Relaxed crystal structures

ThGeO4 (I41/amd), no spin, relaxed in PBE:
{"group": "I4_1/amd", "origin": 2, "cell": {"a": 7.308, "c": 6.598}, "sites": [["Th", "4a", 0, 0.75, 0.125], ["Ge", "4b", 0, 0.25, 0.375], ["O", "16h", 0, 0.0679, 0.1959]]}

CsNpO4 (Cmcm), relaxed in PBE:
{"group": "Cmcm", "cell": {"a": 4.253, "b": 13.836, "c": 8.371}, "sites": [["Np", "4a", 0, 0, 0], ["Cs", "4c", 0, 0.7314, 0.25], ["O", "4b", 0, 0.5, 0], ["O", "4c", 0, 0.9709, 0.25], ["O", "8f", 0, 0.1315, 0.0404]]}

Rb2NpO4 (I4/mmm), relaxed in PBE:
{"group": "I4/mmm", "cell": {"a": 4.368, "c": 14.12}, "sites": [["Np", "2a", 0, 0, 0], ["Rb", "4e", 0, 0, 0.3482], ["O", "4c", 0, 0.5, 0], ["O", "4e", 0, 0, 0.1362]]}
